Relaxed structures: Fm-3m TaN(100) on Fm-3m Ir(100)

4 cells of TaN(100) on 5 of Ir(100), with [01-1] along [01-3]; the film is strained by −2.4% and −2.4% in the plane and +1.4% along its normal. The learned potential PET-MAD placed the film on the substrate, for up to three pairs of terminations. DFT then relaxed up to 6 Å on each side of the interface, with the rest of the substrate held and the rest of the film rigid, and the same atoms of each slab alone.

The interface (35 Ir, 24 N and 24 Ta atoms), relaxed in r2SCAN+rVV10:
83
Lattice="2.71 5.4201 0 -5.4201 2.71 0 0 0 40.32" pbc="T T F"
Ir -2.705 2.704 7.299
Ir 0.005 2.704 7.299
Ir -2.705 5.414 7.299
Ir 0.005 5.414 7.299
Ir -2.705 8.124 7.299
Ir -1.352 1.351 9.123
Ir -4.062 4.062 9.123
Ir -1.352 4.062 9.123
Ir 1.358 4.062 9.123
Ir -1.352 6.772 9.123
Ir -2.709 2.709 11.051
Ir 0.001 2.709 11.051
Ir -2.709 5.419 11.051
Ir 0.001 5.419 11.051
Ir -2.709 8.129 11.051
Ir -1.355 1.355 12.983
Ir -4.065 4.065 12.983
Ir -1.355 4.065 12.983
Ir 1.355 4.065 12.983
Ir -1.355 6.775 12.983
Ir -0.001 0.009 14.891
Ir -2.701 2.711 14.891
Ir 0 2.71 14.927
Ir -2.719 5.419 14.891
Ir 0.001 5.411 14.89
Ir -1.371 1.349 16.817
Ir -4.058 4.05 16.817
Ir -1.362 4.082 16.816
Ir 1.371 4.071 16.815
Ir -1.355 6.775 16.778
Ir -2.758 2.733 18.727
Ir -0.001 2.712 18.697
Ir -2.662 5.396 18.732
Ir 0.024 5.468 18.725
Ir -2.732 8.082 18.723
Ta -1.344 6.77 20.792
Ta -2.695 4.065 20.948
Ta 1.363 5.412 20.939
Ta 0.015 2.711 21.093
N -2.023 1.946 21.592
N -4.665 3.373 21.591
N -0.738 4.763 21.606
N -3.351 6.175 21.609
N 0.032 2.747 23.406
N -2.714 4.021 23.65
Ta -1.952 2.024 23.71
Ta -4.758 3.437 23.709
Ta -0.709 4.701 23.749
N 1.356 5.389 23.74
Ta -3.385 6.049 23.742
N -1.342 6.765 23.79
Ta -0.042 2.591 25.631
N -2.163 2.078 25.894
N -4.592 3.301 25.893
N -0.493 4.64 25.925
N -3.547 6.159 25.916
Ta -2.639 4.16 25.989
Ta -1.41 6.626 26.02
Ta 1.437 5.538 26.084
Ta -2.021 2.032 28.04
Ta -4.731 3.387 28.04
Ta -0.666 4.742 28.04
Ta -3.376 6.097 28.04
N 0.01 2.709 28.331
N -2.7 4.064 28.331
N 1.365 5.419 28.331
N -1.345 6.774 28.331
N -2.004 2.039 30.307
N -4.714 3.394 30.307
N -0.649 4.749 30.307
N -3.359 6.104 30.307
Ta 0.029 2.715 30.584
Ta -2.681 4.071 30.584
Ta 1.384 5.426 30.584
Ta -1.326 6.78 30.584
Ta -2.021 2.023 32.522
Ta -4.731 3.378 32.522
Ta -0.666 4.733 32.522
Ta -3.376 6.088 32.522
N 0.012 2.701 32.902
N -2.698 4.056 32.902
N 1.367 5.412 32.902
N -1.343 6.766 32.902

The strained slab of Fm-3m TaN(100) alone (24 N and 24 Ta atoms), relaxed in r2SCAN+rVV10:
48
Lattice="2.71 5.4201 0 -5.4201 2.71 0 0 0 25.6" pbc="T T F"
N -2.032 2.024 6.886
N -4.742 3.379 6.885
N -0.677 4.734 6.887
N -3.387 6.089 6.886
Ta 0.001 2.7 7.305
Ta -2.711 4.057 7.305
Ta 1.355 5.413 7.305
Ta -1.355 6.766 7.305
Ta -2.031 2.03 9.233
Ta -4.74 3.38 9.233
Ta -0.675 4.735 9.233
Ta -3.386 6.095 9.233
N 0.003 2.703 9.508
N -2.708 4.063 9.508
N 1.357 5.418 9.508
N -1.352 6.768 9.508
N -2.029 2.031 11.463
N -4.738 3.381 11.462
N -0.673 4.736 11.463
N -3.384 6.096 11.463
Ta 0.005 2.703 11.833
Ta -2.707 4.063 11.833
Ta 1.358 5.419 11.833
Ta -1.35 6.769 11.833
Ta -2.034 2.029 13.785
Ta -4.744 3.384 13.785
Ta -0.679 4.739 13.785
Ta -3.389 6.094 13.785
N -0.003 2.706 14.076
N -2.713 4.061 14.076
N 1.352 5.416 14.076
N -1.358 6.771 14.076
N -2.017 2.035 16.052
N -4.727 3.391 16.052
N -0.662 4.746 16.052
N -3.372 6.101 16.052
Ta 0.016 2.712 16.329
Ta -2.694 4.067 16.329
Ta 1.371 5.422 16.329
Ta -1.339 6.777 16.329
Ta -2.034 2.02 18.267
Ta -4.744 3.375 18.267
Ta -0.679 4.73 18.267
Ta -3.389 6.085 18.267
N -0.001 2.698 18.647
N -2.711 4.053 18.647
N 1.354 5.408 18.647
N -1.356 6.763 18.647
